Relaxed structures from a DFT study of interstitial H near the interface of amorphous HfO2 on amorphous SiO2

They can include metastable forms and reference structures, such as a clean host or a free molecule. Learned potentials proposed many of the starting structures, and made any amorphous part.

A periodic cell (HHf40O150Si35, charge +1), relaxed in HSE06:
226
Lattice="11 0 0 0 11 0 0 0 24.3671" pbc="T T T"
O 7.035 3.607 0.104
Hf 8.031 7.331 0.143
Si 8.047 2.323 0.173
Hf 3.275 10.701 0.239
O 0.832 8.579 0.523
O 1.174 3.26 0.564
O 7.11 1.173 0.909
Hf 4.351 7.552 0.901
O 9.351 2.78 1.066
Hf 10.598 4.632 1.12
O 8.729 5.709 1.331
O 6.261 8.03 1.267
Hf 10.816 10.187 1.261
O 1.561 0.202 1.36
O 9.049 8.638 1.473
Hf 7.359 10.054 1.527
O 3.465 9.245 1.846
O 3.976 0.836 1.853
O 9.171 0.135 2.022
Hf 2.258 2.118 2.06
O 0.576 5.928 2.336
O 4.229 3.28 2.405
O 3.407 6.668 2.457
Hf 5.708 1.887 2.596
O 7.44 2.901 2.922
O 5.877 10.775 2.873
O 0.316 1.732 3.05
Hf 7.838 4.885 3.001
O 0.225 9.061 3.008
Hf 9.337 1.894 3.12
O 9.819 4.142 3.219
Hf 1.643 7.577 3.225
O 1.857 3.706 3.361
O 5.901 5.405 3.424
O 7.675 9.261 3.411
Hf 3.713 10.461 3.461
Hf 3.854 4.928 3.558
Hf 9.395 8.279 3.58
O 2.627 1.076 3.942
O 8.238 6.63 4.031
O 8.298 0.608 4.433
Hf 0.361 5.027 4.353
O 2.782 8.771 4.418
O 5.501 1.647 4.58
O 2.196 6.028 4.619
O 10.917 7.083 4.583
Hf 6.691 10.245 4.849
Hf 1.182 2.047 5.008
O 10.013 2.379 5.238
O 4.694 10.222 5.156
O 3.952 3.915 5.319
O 7.546 4.418 5.265
Hf 6.58 6.315 5.334
O 6.16 8.276 5.334
O 4.543 6.319 5.538
O 9.36 8.947 5.545
O 0.359 0.227 5.663
O 1.305 3.931 5.802
Hf 4.13 8.373 5.997
O 10.12 5.259 6.063
Hf 9.286 0.394 6.169
Hf 4.543 2.2 6.232
Hf 8.903 3.661 6.463
Hf 9.921 7.241 6.538
O 2.544 1.729 6.593
Hf 2.833 5.233 6.574
O 7.393 10.595 6.767
O 7.891 6.655 6.956
O 2.981 9.742 7.099
O 8.378 1.846 7.19
O 0.61 8.139 7.243
Hf 1.056 10.127 7.151
O 4.937 0.585 7.484
O 3.272 7.079 7.512
O 5.963 2.876 7.561
H 6.156 9.079 7.676
O 5.258 8.742 7.782
O 1.264 5.588 7.941
O 10.134 10.563 7.87
O 3.452 3.809 7.966
O 0.149 2.937 8.097
Hf 6.793 0.972 8.288
O 8.838 4.278 8.4
O 5.629 5.735 8.435
Hf 1.991 2.333 8.523
O 1.685 0.278 8.7
Hf 7.688 6.018 8.924
O 9.73 6.642 8.913
Hf 1.746 7.381 8.936
Hf 3.821 10.606 8.882
Hf 10.837 4.631 9.115
Hf 5.182 3.861 9.235
Hf 4.813 7.445 9.375
O 3.198 8.756 9.498
O 3.647 1.631 9.554
O 6.029 10.449 9.55
O 8.49 1.013 9.674
O 6.875 7.654 9.745
O 0.427 8.899 9.754
Hf 10.159 10.697 9.845
O 6.123 2.173 10.064
O 3.323 6.256 10.082
O 6.98 4.538 10.171
O 1.47 3.604 10.294
O 0.803 6.152 10.427
Hf 8.085 2.854 10.563
O 9.005 9.253 10.671
O 9.902 3.746 10.807
Hf 10.299 7.572 10.832
O 0.051 0.993 10.946
O 4.085 3.851 11.033
Hf 6.984 9.392 10.972
O 5.033 8.43 11.273
O 3.876 10.758 11.313
Hf 4.232 1.82 11.523
Hf 2.524 5.133 11.524
O 8.777 6.574 11.724
Hf 0.311 2.693 11.849
Si 4.121 9.425 12.203
O 7.298 10.887 12.174
O 2.409 2.034 12.405
O 8.047 2.373 12.426
O 0.309 7.673 12.494
O 5.562 1.713 12.939
O 7.154 8.175 12.905
O 2.84 8.782 12.944
O 0.954 4.412 13.001
Si 7.095 1.212 13.06
O 3.406 5.933 13.112
Si 8.262 6.979 13.186
O 5.156 9.767 13.435
O 0.286 1.962 13.719
Si 1.806 1.488 13.857
O 1.903 10.914 13.925
O 7.606 5.779 14.028
Si 10.973 7.559 14.055
O 9.36 7.703 14.133
Si 6.129 8.678 14.126
Si 2.177 9.399 14.309
O 9.612 4.213 14.359
Si 4.288 6.063 14.45
O 5.324 7.333 14.445
Si 0.205 4.601 14.483
O 7.527 0.914 14.579
O 5.021 4.624 14.652
O 0.394 6.178 14.75
O 0.797 8.73 14.78
O 2.756 2.14 14.955
Si 8.314 4.817 15.135
O 7.084 9.376 15.226
O 3.207 9.313 15.54
O 7.191 3.808 15.74
Si 7.724 10.816 15.722
O 0.702 3.888 15.842
O 3.505 6.316 15.859
Si 5.58 3.882 15.987
O 9.272 10.843 16.22
O 4.947 2.412 16.258
Si 3.401 1.977 16.426
O 8.888 5.685 16.369
O 0.34 1.422 16.811
O 6.903 0.227 17.038
O 3.135 0.498 16.979
Si 3.357 9.916 17.026
Si 0.915 2.931 17.125
O 5.053 4.739 17.273
Si 4.279 6.171 17.282
Si 10.061 0.614 17.417
O 2.512 2.918 17.396
O 5.494 7.217 17.483
O 4.846 9.732 17.529
Si 8.948 5.731 17.973
O 2.431 9.09 18.05
Si 6.182 10.321 18.139
O 9.185 1.739 18.21
O 0.188 3.407 18.492
O 3.219 6.516 18.45
O 10.305 6.451 18.456
O 8.739 4.26 18.584
O 7.769 6.571 18.595
O 7.028 9.02 18.587
O 10.457 10.541 18.564
Si 6.506 7.496 18.706
Si 9.691 3.054 19.016
Si 2.64 7.887 19.12
O 5.953 0.23 19.438
Si 10.693 7.178 19.84
O 1.235 7.559 19.761
Si 9.919 10.157 20.045
O 5.864 7.134 20.141
O 9.877 8.549 20.148
O 3.62 8.395 20.324
O 8.45 10.757 20.334
Si 7.022 0.449 20.616
O 9.616 2.877 20.636
O 7.175 2.033 20.81
O 10.444 6.14 21.069
O 10.924 10.821 21.141
Si 4.699 7.529 21.174
Si 8.324 2.822 21.613
O 3.922 6.229 21.742
O 6.378 10.838 21.949
O 7.762 4.276 22.027
O 5.42 8.401 22.357
O 1.012 7.487 22.549
Si 0.421 0.26 22.599
O 0.967 1.804 22.605
Si 10.647 6.556 22.62
O 5.18 4.164 22.722
O 2.58 4.051 22.784
Si 3.856 5.085 22.9
O 8.573 2.028 23.027
Si 6.133 9.699 23.023
O 1.73 10.226 22.966
O 9.405 7.415 23.14
Si 6.666 4.569 23.191
Si 1.926 2.761 23.518
Si 1.618 8.601 23.5
O 6.747 6.093 23.642
O 10.814 5.331 23.673
O 3.196 8.547 23.841
O 7.496 9.337 23.841
O 10.424 10.911 23.793
O 3.021 1.758 24.172
O 5.205 10.306 24.208
O 3.905 5.861 24.31

A periodic cell (HHf40O150Si35, net moment 1 μB), relaxed in HSE06:
226
Lattice="11 0 0 0 11 0 0 0 24.3671" pbc="T T T"
O 7.02 3.697 0.064
Si 7.979 2.387 0.183
Hf 8.035 7.363 0.152
Hf 3.324 10.776 0.218
O 1.196 3.28 0.554
O 0.802 8.761 0.558
O 7.016 1.275 0.928
Hf 4.33 7.611 0.892
O 9.292 2.821 1.072
Hf 10.59 4.63 1.148
O 6.241 8.024 1.207
O 1.654 0.275 1.274
O 9.025 8.726 1.399
Hf 10.828 10.42 1.376
O 8.72 5.845 1.504
Hf 7.261 10.096 1.472
O 3.993 0.912 1.863
O 3.47 9.303 1.858
O 9.009 0.154 1.964
Hf 2.235 2.116 2.056
O 0.654 5.873 2.284
O 4.163 3.399 2.523
O 3.445 6.719 2.467
Hf 5.649 1.971 2.697
O 0.155 1.399 2.893
O 5.839 10.81 2.923
O 7.373 3.027 2.974
O 0.197 9.132 2.986
Hf 9.235 1.889 3.09
O 9.819 4.128 3.22
Hf 7.907 4.976 3.227
Hf 1.63 7.635 3.22
O 7.535 9.141 3.291
O 1.509 3.462 3.397
Hf 9.332 8.293 3.405
Hf 3.727 10.472 3.488
O 5.988 5.519 3.639
Hf 4.017 5.105 3.678
O 2.542 1.023 3.904
O 8.179 0.598 4.348
Hf 0.393 4.992 4.317
O 8.352 6.681 4.339
O 10.921 7.109 4.395
O 2.753 8.774 4.447
O 5.338 1.7 4.623
O 2.197 5.987 4.582
Hf 6.676 10.104 4.835
Hf 1.119 1.98 4.977
O 9.996 2.324 5.16
O 4.688 10.173 5.199
O 3.884 3.9 5.32
O 9.276 9.095 5.304
O 7.658 4.438 5.435
O 6.155 8.182 5.458
O 4.486 6.3 5.571
O 0.285 0.17 5.661
Hf 6.551 6.235 5.7
O 1.275 3.881 5.807
O 10.186 5.302 6.01
Hf 9.201 0.359 6.065
Hf 4.125 8.378 6.129
Hf 9.829 7.302 6.203
Hf 4.443 2.208 6.337
O 2.421 1.646 6.605
Hf 9.099 3.623 6.567
Hf 2.753 5.158 6.582
O 7.303 10.669 6.677
O 8.373 1.845 7.145
O 8.061 6.788 7.068
O 0.455 8.052 7.118
Hf 0.837 10.091 7.203
O 2.781 9.706 7.327
O 3.15 7.021 7.442
O 4.882 0.562 7.521
O 5.912 2.885 7.586
O 9.832 10.346 7.744
O 3.424 3.688 7.93
O 5.082 8.741 7.896
O 0.017 3.049 8.007
O 1.251 5.516 8.018
O 5.839 5.769 8.074
Hf 6.758 0.987 8.223
H 7.862 9.261 8.417
Hf 1.833 2.245 8.498
O 8.818 4.257 8.47
O 0.918 0.448 8.681
Hf 1.664 7.418 8.779
Hf 4.013 10.34 8.939
Hf 7.795 6.023 8.954
Hf 5.119 4.005 9.234
Hf 10.832 4.633 9.235
O 9.791 6.492 9.273
Hf 4.896 7.366 9.337
O 3.339 1.279 9.498
O 8.428 1.097 9.636
O 0.418 8.934 9.583
O 6.051 10.47 9.594
O 3.18 8.484 9.652
Hf 10.111 10.786 9.728
O 6.92 7.561 9.843
O 3.813 5.774 9.924
O 5.975 2.203 10.036
O 6.889 4.606 10.177
O 1.395 3.543 10.273
O 1.085 6.269 10.485
Hf 7.985 2.887 10.569
O 9.094 9.275 10.705
O 9.844 3.694 10.88
Hf 10.419 7.667 10.908
O 3.996 3.632 11.004
Hf 7.065 9.359 10.953
O 10.839 0.923 11.111
O 5.122 8.356 11.28
O 3.867 10.586 11.268
Hf 4.195 1.661 11.387
Hf 2.604 5.065 11.442
Hf 0.28 2.624 11.889
O 8.985 6.63 11.906
Si 4.179 9.313 12.206
O 7.315 10.871 12.154
O 2.372 1.89 12.343
O 7.862 2.407 12.427
O 0.376 7.878 12.585
O 5.436 1.564 12.898
Si 6.994 1.172 13.038
O 1.023 4.359 12.973
O 3.492 5.901 12.998
O 7.265 8.208 12.962
O 2.93 8.697 13.023
Si 8.398 7.059 13.32
O 5.207 9.741 13.417
Si 1.841 1.427 13.838
O 0.321 1.924 13.77
O 1.943 10.855 13.986
Si 0.061 7.611 14.131
Si 6.173 8.67 14.131
O 7.712 5.867 14.159
O 9.646 4.171 14.28
O 9.457 7.805 14.298
Si 0.242 4.573 14.426
Si 4.33 6.047 14.362
O 5.369 7.31 14.397
Si 2.296 9.357 14.375
O 7.446 0.901 14.565
O 5.07 4.618 14.598
O 0.426 6.15 14.67
O 2.792 2.144 14.904
O 0.968 8.655 14.948
Si 8.4 4.776 15.146
O 7.06 9.373 15.285
O 3.376 9.338 15.572
O 7.221 3.821 15.744
O 3.489 6.306 15.741
Si 7.663 10.842 15.739
O 0.706 3.889 15.813
Si 5.605 3.917 15.962
O 4.944 2.466 16.269
O 9.203 10.907 16.263
Si 3.398 2.011 16.391
O 9.109 5.486 16.409
O 0.303 1.448 16.845
O 3.115 0.535 16.949
O 6.811 0.269 17.033
Si 0.895 2.958 17.112
Si 3.352 9.96 17.058
O 5.07 4.826 17.211
Si 4.225 6.22 17.189
O 2.496 2.94 17.366
O 5.364 7.341 17.429
Si 10.011 0.667 17.453
O 4.762 9.813 17.748
Si 8.95 5.732 17.985
O 2.348 9.11 17.991
O 9.152 1.816 18.238
Si 6.164 10.378 18.19
O 3.124 6.524 18.334
O 7.656 6.58 18.279
O 0.165 3.472 18.47
O 10.228 6.544 18.519
Si 6.457 7.54 18.601
O 7.023 9.056 18.555
O 10.397 10.599 18.609
O 8.724 4.342 18.76
Si 2.604 7.901 19.047
Si 9.693 3.107 19.063
O 5.982 0.291 19.485
O 1.233 7.587 19.768
Si 10.689 7.232 19.895
O 5.892 7.144 20.066
Si 9.904 10.213 20.107
O 3.641 8.401 20.202
O 9.893 8.606 20.223
O 8.426 10.773 20.418
Si 7.024 0.517 20.676
O 9.669 2.876 20.679
O 7.205 2.101 20.808
O 10.477 6.18 21.112
Si 4.714 7.569 21.087
O 10.904 10.901 21.183
Si 8.355 2.865 21.634
O 3.93 6.288 21.685
O 7.806 4.333 22.002
O 6.337 10.955 22.01
O 5.399 8.493 22.25
Si 0.435 0.35 22.631
O 1.004 1.884 22.58
O 1.018 7.534 22.631
O 5.198 4.24 22.65
Si 10.655 6.6 22.668
O 2.594 4.126 22.77
Si 3.874 5.156 22.857
O 1.737 10.303 22.948
O 8.538 2.064 23.047
Si 6.137 9.727 23.001
Si 6.682 4.638 23.139
O 9.409 7.461 23.147
Si 1.97 2.82 23.504
Si 1.587 8.706 23.546
O 6.775 6.163 23.565
O 10.77 5.359 23.708
O 3.181 8.634 23.849
O 7.502 9.342 23.781
O 10.464 0.063 23.856
O 3.093 1.819 24.11
O 3.926 5.936 24.261
O 5.271 10.279 24.271

A periodic cell (HHf40O150Si35, charge -1), relaxed in HSE06:
226
Lattice="11 0 0 0 11 0 0 0 24.3671" pbc="T T T"
O 7.007 3.69 0.035
Si 7.962 2.38 0.174
Hf 8.027 7.351 0.155
Hf 3.328 10.782 0.211
O 1.193 3.266 0.544
O 0.801 8.771 0.573
O 6.997 1.275 0.918
Hf 4.316 7.607 0.887
O 9.275 2.813 1.059
O 1.658 0.281 1.249
Hf 10.571 4.618 1.153
O 6.229 8.01 1.185
O 9.009 8.72 1.392
Hf 10.824 10.449 1.4
O 8.704 5.841 1.509
Hf 7.249 10.098 1.472
O 3.486 9.312 1.844
O 3.986 0.919 1.858
O 8.982 0.151 1.956
Hf 2.224 2.112 2.061
O 0.648 5.855 2.272
O 4.139 3.401 2.528
O 3.431 6.718 2.455
Hf 5.633 1.975 2.718
O 0.124 1.344 2.847
O 5.83 10.817 2.927
O 7.361 3.027 2.974
O 0.182 9.137 2.984
Hf 9.218 1.886 3.096
O 9.806 4.118 3.208
Hf 1.613 7.63 3.216
Hf 7.896 4.98 3.264
O 7.508 9.129 3.28
O 1.463 3.428 3.394
Hf 9.314 8.291 3.396
Hf 3.722 10.468 3.487
Hf 4.014 5.115 3.686
O 5.98 5.518 3.652
O 2.516 1.007 3.892
O 8.168 0.593 4.341
Hf 0.381 4.977 4.318
O 8.354 6.686 4.341
O 10.911 7.103 4.371
O 2.754 8.769 4.423
O 5.315 1.713 4.634
O 2.181 5.981 4.566
Hf 6.669 10.089 4.848
Hf 1.12 1.966 5
O 10.002 2.326 5.14
O 4.683 10.171 5.195
O 3.883 3.905 5.318
O 9.257 9.102 5.282
O 7.66 4.447 5.451
O 6.144 8.171 5.473
O 4.461 6.31 5.561
O 0.283 0.17 5.689
O 1.278 3.878 5.799
Hf 6.529 6.225 5.76
O 10.178 5.302 5.997
Hf 9.192 0.342 6.064
Hf 4.11 8.388 6.141
Hf 9.831 7.305 6.185
Hf 4.457 2.226 6.378
O 2.418 1.659 6.613
Hf 9.109 3.607 6.601
Hf 2.751 5.161 6.581
O 7.285 10.666 6.678
O 8.373 1.833 7.12
O 8.074 6.825 7.06
O 0.458 8.049 7.086
O 2.754 9.702 7.314
Hf 0.804 10.099 7.262
O 4.871 0.577 7.519
O 3.16 7.02 7.451
O 5.925 2.888 7.623
O 9.806 10.323 7.729
O 3.427 3.706 7.926
O 5.064 8.779 7.898
O 10.983 3.084 7.974
O 1.239 5.521 7.989
O 5.861 5.813 8.01
Hf 6.77 0.942 8.27
Hf 1.79 2.243 8.502
O 8.802 4.293 8.482
O 0.858 0.48 8.704
Hf 1.651 7.422 8.757
Hf 7.809 6.083 8.945
Hf 3.963 10.37 8.947
Hf 5.106 4.032 9.249
Hf 10.824 4.655 9.235
O 9.81 6.524 9.267
Hf 4.897 7.408 9.341
H 8.061 10.078 9.257
O 3.311 1.302 9.49
O 0.395 8.923 9.542
O 8.425 1.338 9.626
O 3.162 8.489 9.649
O 5.896 10.589 9.654
Hf 9.921 10.752 9.742
O 6.948 7.65 9.775
O 3.85 5.787 9.938
O 5.938 2.28 10.095
O 6.848 4.71 10.173
O 1.374 3.534 10.252
O 1.113 6.245 10.443
Hf 7.963 3.008 10.605
Hf 7.155 9.442 10.84
O 9.851 3.755 10.903
Hf 10.46 7.662 10.938
O 3.954 3.639 11.011
O 9.247 9.277 11.017
O 10.716 0.94 11.089
O 5.145 8.408 11.239
O 3.792 10.608 11.296
Hf 4.215 1.662 11.369
Hf 2.594 5.074 11.444
Hf 0.264 2.596 11.861
O 9.002 6.577 11.859
O 7.317 10.933 12.095
Si 4.202 9.336 12.188
O 2.356 1.88 12.323
O 7.833 2.473 12.46
O 0.494 7.675 12.592
O 5.421 1.57 12.915
O 7.299 8.204 12.91
Si 6.99 1.202 13.022
O 1.013 4.349 12.986
O 3.485 5.904 13.006
O 2.969 8.69 13.018
Si 8.415 7.044 13.259
O 5.235 9.753 13.402
Si 1.831 1.407 13.811
O 0.314 1.915 13.76
O 1.915 10.832 13.971
O 7.712 5.861 14.107
Si 0.105 7.527 14.132
Si 6.212 8.665 14.068
O 9.502 7.758 14.235
O 9.644 4.17 14.329
Si 4.349 6.062 14.348
Si 0.249 4.532 14.446
O 5.394 7.314 14.352
Si 2.301 9.339 14.351
O 7.463 0.887 14.541
O 5.076 4.627 14.59
O 0.446 6.098 14.77
O 2.79 2.095 14.895
O 0.983 8.618 14.921
Si 8.386 4.807 15.138
O 7.097 9.346 15.243
O 3.369 9.333 15.562
O 7.224 3.831 15.739
O 3.541 6.335 15.747
Si 7.673 10.818 15.702
O 0.699 3.822 15.83
Si 5.609 3.909 15.943
O 4.965 2.449 16.224
O 9.207 10.874 16.254
Si 3.426 1.984 16.367
O 9.015 5.59 16.404
O 0.336 1.377 16.854
O 6.796 0.228 16.991
O 3.2 0.517 16.968
Si 3.375 9.935 17.049
Si 0.921 2.891 17.118
O 5.056 4.781 17.211
Si 4.29 6.218 17.184
Si 10.027 0.611 17.445
O 2.523 2.899 17.356
O 5.511 7.256 17.398
O 4.786 9.708 17.731
Si 8.976 5.718 17.998
O 2.349 9.126 17.998
O 9.172 1.757 18.235
Si 6.177 10.33 18.154
O 3.216 6.578 18.339
O 0.206 3.388 18.491
O 10.298 6.477 18.51
O 7.747 6.561 18.509
O 7.07 9.036 18.535
Si 6.511 7.52 18.635
O 10.404 10.542 18.603
O 8.767 4.28 18.68
Si 9.717 3.053 19.05
Si 2.627 7.922 19.054
O 5.989 0.249 19.447
O 1.263 7.551 19.76
Si 10.72 7.19 19.889
O 5.856 7.178 20.072
Si 9.909 10.17 20.103
O 3.621 8.443 20.236
O 9.916 8.562 20.212
O 8.425 10.723 20.406
Si 7.023 0.475 20.646
O 9.659 2.854 20.668
O 7.206 2.059 20.776
O 10.499 6.153 21.116
Si 4.688 7.585 21.104
O 10.892 10.878 21.183
Si 8.338 2.837 21.616
O 3.901 6.293 21.674
O 7.779 4.306 21.963
O 6.323 10.923 21.977
O 5.384 8.478 22.278
Si 0.423 0.34 22.633
O 0.99 1.876 22.571
O 5.183 4.245 22.624
O 1.003 7.537 22.642
Si 10.648 6.593 22.672
O 2.579 4.122 22.756
Si 3.857 5.155 22.845
O 1.726 10.299 22.942
O 8.517 2.048 23.034
Si 6.135 9.72 23.002
Si 6.672 4.631 23.113
O 9.392 7.45 23.133
Si 1.963 2.809 23.494
O 6.782 6.154 23.534
Si 1.576 8.71 23.557
O 10.757 5.353 23.711
O 3.172 8.635 23.843
O 7.502 9.339 23.774
O 10.455 0.06 23.86
O 3.102 1.811 24.069
O 3.917 5.932 24.247
O 5.277 10.291 24.265

A periodic cell (HHf40O150Si35, charge -1), relaxed in HSE06:
226
Lattice="11 0 0 0 11 0 0 0 24.3671" pbc="T T T"
O 7.03 3.698 0.044
Si 7.988 2.385 0.172
Hf 8.071 7.351 0.162
Hf 3.363 10.788 0.193
O 1.239 3.261 0.541
O 0.819 8.779 0.543
O 7.022 1.273 0.902
Hf 4.361 7.628 0.88
O 9.31 2.816 1.044
Hf 10.605 4.622 1.14
O 1.702 0.271 1.224
O 6.278 8.012 1.207
O 9.051 8.714 1.399
Hf 10.858 10.453 1.385
O 8.754 5.812 1.464
Hf 7.287 10.092 1.472
O 4.021 0.919 1.845
O 3.509 9.309 1.845
O 9.014 0.156 1.947
Hf 2.246 2.098 2.057
O 0.678 5.863 2.267
O 3.48 6.731 2.444
O 4.18 3.409 2.521
Hf 5.671 1.984 2.688
O 0.173 1.346 2.784
O 5.881 10.825 2.916
O 7.408 3.015 2.953
O 0.239 9.148 2.969
Hf 9.274 1.886 3.079
O 9.851 4.114 3.199
Hf 7.934 4.981 3.232
Hf 1.676 7.652 3.215
O 7.578 9.148 3.292
O 1.512 3.421 3.403
Hf 9.38 8.297 3.411
Hf 3.768 10.47 3.483
O 6.018 5.526 3.636
Hf 4.056 5.127 3.674
O 2.559 1.008 3.89
Hf 0.438 4.998 4.295
O 8.421 6.68 4.279
O 8.244 0.594 4.355
O 10.991 7.133 4.395
O 2.792 8.789 4.427
O 5.369 1.727 4.614
O 2.237 5.991 4.55
Hf 6.729 10.097 4.839
Hf 1.2 1.998 5.019
O 10.09 2.301 5.108
O 4.749 10.17 5.174
O 3.939 3.937 5.322
O 9.356 9.101 5.304
O 7.702 4.444 5.386
O 6.204 8.181 5.455
O 4.487 6.345 5.555
O 0.383 0.169 5.692
Hf 6.57 6.233 5.742
O 1.336 3.91 5.803
O 10.232 5.311 5.948
Hf 9.3 0.32 6.054
Hf 9.927 7.312 6.225
Hf 4.178 8.4 6.155
Hf 4.532 2.264 6.349
Hf 9.153 3.619 6.5
O 2.51 1.706 6.612
Hf 2.804 5.194 6.599
O 7.393 10.637 6.677
O 8.123 6.847 7.01
O 8.481 1.824 7.114
O 0.547 8.05 7.164
O 2.897 9.805 7.219
Hf 0.943 10.067 7.222
O 4.975 0.588 7.461
O 3.206 7.036 7.513
O 6.044 2.873 7.569
O 9.907 10.315 7.752
O 3.523 3.759 7.946
O 5.921 5.737 7.87
O 5.132 8.735 7.902
O 0.073 3.018 7.984
O 1.256 5.516 8.014
Hf 6.857 0.961 8.161
O 8.931 4.373 8.295
Hf 1.882 2.271 8.501
O 1.012 0.428 8.707
Hf 7.782 6.066 8.887
Hf 1.72 7.344 8.949
Hf 4.097 10.378 8.891
Hf 5.279 4.015 9.23
Hf 10.81 4.647 9.194
O 9.746 6.543 9.216
Hf 4.815 7.335 9.355
O 3.417 1.324 9.472
O 6.135 10.477 9.533
O 8.473 1.034 9.61
O 3.171 8.674 9.594
O 0.426 8.887 9.679
Hf 10.182 10.723 9.726
O 6.913 7.624 9.755
O 7.151 4.463 10.033
O 3.2 6.198 9.988
O 5.995 2.201 10.089
H 5.362 5.696 10.188
O 1.403 3.518 10.269
O 0.809 6.138 10.546
Hf 8.032 2.749 10.626
O 9.041 9.273 10.656
O 9.846 3.64 10.827
O 4.005 3.774 10.906
Hf 10.321 7.621 10.907
Hf 7.034 9.356 10.927
O 10.817 0.897 11.138
O 5.094 8.385 11.266
O 3.952 10.68 11.279
Hf 4.222 1.761 11.351
Hf 2.5 5.085 11.461
Hf 0.289 2.613 11.857
O 8.893 6.614 11.935
Si 4.174 9.373 12.188
O 7.244 10.88 12.151
O 2.391 1.96 12.334
O 7.875 2.384 12.51
O 0.338 7.841 12.567
O 5.41 1.63 12.916
O 0.945 4.369 12.976
O 3.417 5.886 13.045
O 7.217 8.219 12.995
O 2.897 8.751 12.963
Si 6.948 1.167 13.065
Si 8.344 7.07 13.351
O 5.167 9.751 13.449
Si 1.857 1.47 13.821
O 0.329 1.929 13.755
O 1.985 10.9 13.985
Si 0.03 7.616 14.114
O 7.666 5.894 14.223
Si 6.119 8.668 14.153
O 9.597 4.18 14.301
O 9.428 7.821 14.3
Si 2.277 9.381 14.334
Si 0.191 4.586 14.431
Si 4.278 6.039 14.383
O 5.308 7.309 14.411
O 7.375 0.869 14.595
O 5.04 4.621 14.63
O 0.384 6.163 14.694
O 2.789 2.195 14.901
O 0.938 8.69 14.896
Si 8.366 4.786 15.177
O 7.003 9.352 15.33
O 3.34 9.312 15.552
O 7.193 3.826 15.782
O 0.675 3.892 15.81
O 3.451 6.293 15.775
Si 7.624 10.819 15.763
Si 5.577 3.918 15.989
O 4.924 2.464 16.3
O 9.175 10.891 16.262
Si 3.374 2.015 16.388
O 9.099 5.48 16.434
O 0.272 1.445 16.834
O 3.082 0.528 16.909
Si 3.33 9.953 17.027
O 6.812 0.269 17.077
Si 0.865 2.954 17.101
O 5.042 4.82 17.245
Si 4.199 6.214 17.213
Si 9.981 0.665 17.444
O 2.464 2.928 17.371
O 5.343 7.335 17.44
O 4.744 9.824 17.714
Si 8.943 5.739 18.005
O 2.341 9.112 17.985
O 9.123 1.823 18.22
Si 6.132 10.376 18.21
O 7.652 6.595 18.284
O 3.107 6.527 18.364
O 0.14 3.47 18.46
O 10.223 6.551 18.532
Si 6.436 7.533 18.61
O 6.983 9.053 18.585
O 10.375 10.607 18.608
O 8.708 4.351 18.783
Si 9.672 3.104 19.057
Si 2.598 7.918 19.057
O 5.935 0.279 19.512
O 1.221 7.628 19.775
Si 10.683 7.247 19.905
O 5.875 7.117 20.069
Si 9.887 10.223 20.108
O 3.646 8.419 20.201
O 9.872 8.615 20.226
O 8.403 10.78 20.402
Si 7.002 0.52 20.681
O 9.659 2.854 20.667
O 7.187 2.105 20.797
O 10.493 6.186 21.113
Si 4.709 7.573 21.091
O 10.886 10.912 21.179
Si 8.347 2.859 21.625
O 3.913 6.301 21.681
O 7.814 4.334 21.985
O 6.342 10.96 22.028
O 5.419 8.495 22.236
Si 0.447 0.354 22.625
O 1.02 1.887 22.561
O 5.212 4.261 22.629
O 1.048 7.531 22.628
Si 10.688 6.594 22.673
O 2.611 4.128 22.757
Si 3.883 5.165 22.853
O 1.746 10.303 22.912
O 8.533 2.055 23.03
Si 6.168 9.714 23.005
Si 6.697 4.649 23.128
O 9.442 7.453 23.152
Si 2.002 2.809 23.486
O 6.798 6.174 23.547
Si 1.605 8.717 23.537
O 10.81 5.342 23.691
O 3.203 8.649 23.831
O 7.539 9.329 23.765
O 10.483 0.078 23.854
O 3.147 1.802 24.034
O 3.947 5.947 24.251
O 5.311 10.244 24.287
